Relaxed structures: BaAuGe

Films of BaAuGe with (11-20) faces were cut to different thicknesses. Each has the bulk's composition, and bare surfaces. Indices refer to the conventional cell of the ordered crystal (P-6m2). The in-plane lattice was held at the bulk's, and all atoms relaxed.

BaAuGe (P-6m2), relaxed in r2SCAN:
{"group": "P-6m2", "cell": {"a": 4.454, "c": 4.935}, "sites": [["Au", "1d", "1/3", "2/3", 0.5], ["Ba", "1a", 0, 0, 0], ["Ge", "1f", "2/3", "1/3", 0.5]]}

The (11-20) surface of BaAuGe (P-6m2), 4.4 Å film, relaxed in r2SCAN:
6
Lattice="4.9348 0 0 0 7.7147 0 0 0 15.2182" pbc="T T F"
Ge 2.467 6.616 6.214
Ba 0 3.73 6.419
Au 2.467 1.226 7.053
Au 2.467 5.084 8.166
Ba 0 7.587 8.799
Ge 2.467 2.758 9.004

The (11-20) surface of BaAuGe (P-6m2), 4.4 Å film, relaxed in PBEsol:
6
Lattice="4.8286 0 0 0 7.6608 0 0 0 15.2182" pbc="T T F"
Ge 2.414 6.545 6.205
Ba 0 3.721 6.445
Au 2.414 1.225 7.015
Au 2.414 5.056 8.204
Ba 0 7.551 8.773
Ge 2.414 2.714 9.013

The (11-20) surface of BaAuGe (P-6m2), 6.7 Å film, relaxed in r2SCAN:
9
Lattice="4.9348 0 0 0 7.7147 0 0 0 17.4364" pbc="T T F"
Ba 0 3.797 6.47
Ge 2.467 6.386 6.472
Au 2.467 1.152 6.794
Ba 0 0.046 8.718
Ge 2.467 2.824 8.718
Au 2.467 5.319 8.718
Au 2.467 1.152 10.642
Ba 0 3.797 10.966
Ge 2.467 6.386 10.964

The (11-20) surface of BaAuGe (P-6m2), 6.7 Å film, relaxed in PBEsol:
9
Lattice="4.8286 0 0 0 7.6608 0 0 0 17.4364" pbc="T T F"
Ba 0 3.758 6.486
Ge 2.414 6.338 6.457
Au 2.414 1.149 6.794
Ba 0 0.05 8.718
Ge 2.414 2.809 8.718
Au 2.414 5.293 8.718
Au 2.414 1.149 10.642
Ba 0 3.758 10.95
Ge 2.414 6.338 10.979

The (11-20) surface of BaAuGe (P-6m2), 8.9 Å film, relaxed in r2SCAN:
12
Lattice="4.9348 0 0 0 7.7147 0 0 0 19.6546" pbc="T T F"
Ge 2.467 6.333 6.37
Ba 0 3.812 6.461
Au 2.467 1.077 6.83
Ba 0 0.051 8.739
Au 2.467 5.29 8.658
Ge 2.467 2.724 8.757
Ba 0 3.908 10.916
Ge 2.467 6.581 10.898
Au 2.467 1.432 10.997
Au 2.467 4.934 12.825
Ba 0 7.67 13.193
Ge 2.467 2.476 13.284

The (11-20) surface of BaAuGe (P-6m2), 8.9 Å film, relaxed in PBEsol:
12
Lattice="4.8286 0 0 0 7.6608 0 0 0 19.6546" pbc="T T F"
Ge 2.414 6.289 6.369
Ba 0 3.764 6.5
Au 2.414 1.076 6.836
Ba 0 0.058 8.75
Au 2.414 5.258 8.666
Ge 2.414 2.706 8.763
Ba 0 3.889 10.905
Ge 2.414 6.537 10.892
Au 2.414 1.428 10.988
Au 2.414 4.906 12.818
Ba 0 7.595 13.154
Ge 2.414 2.459 13.285

The (11-20) surface of BaAuGe (P-6m2), 11.1 Å film, relaxed in r2SCAN:
15
Lattice="4.9348 0 0 0 7.7147 0 0 0 21.8728" pbc="T T F"
Ge 2.467 6.354 6.345
Ba 0 3.783 6.443
Au 2.467 1.081 6.852
Au 2.467 5.256 8.602
Ba 0 0.008 8.757
Ge 2.467 2.732 8.77
Au 2.467 1.343 10.936
Ba 0 3.937 10.936
Ge 2.467 6.439 10.936
Ba 0 0.008 13.116
Ge 2.467 2.732 13.103
Au 2.467 5.256 13.271
Au 2.467 1.081 15.021
Ba 0 3.783 15.43
Ge 2.467 6.354 15.528

The (11-20) surface of BaAuGe (P-6m2), 11.1 Å film, relaxed in PBEsol:
15
Lattice="4.8286 0 0 0 7.6608 0 0 0 21.8728" pbc="T T F"
Ge 2.414 6.31 6.366
Ba 0 3.745 6.497
Au 2.414 1.087 6.863
Au 2.414 5.225 8.623
Ba 0 0.016 8.77
Ge 2.414 2.714 8.793
Au 2.414 1.314 10.936
Ba 0 3.901 10.936
Ge 2.414 6.387 10.936
Ba 0 0.016 13.102
Ge 2.414 2.714 13.08
Au 2.414 5.225 13.25
Au 2.414 1.087 15.01
Ba 0 3.745 15.376
Ge 2.414 6.31 15.507
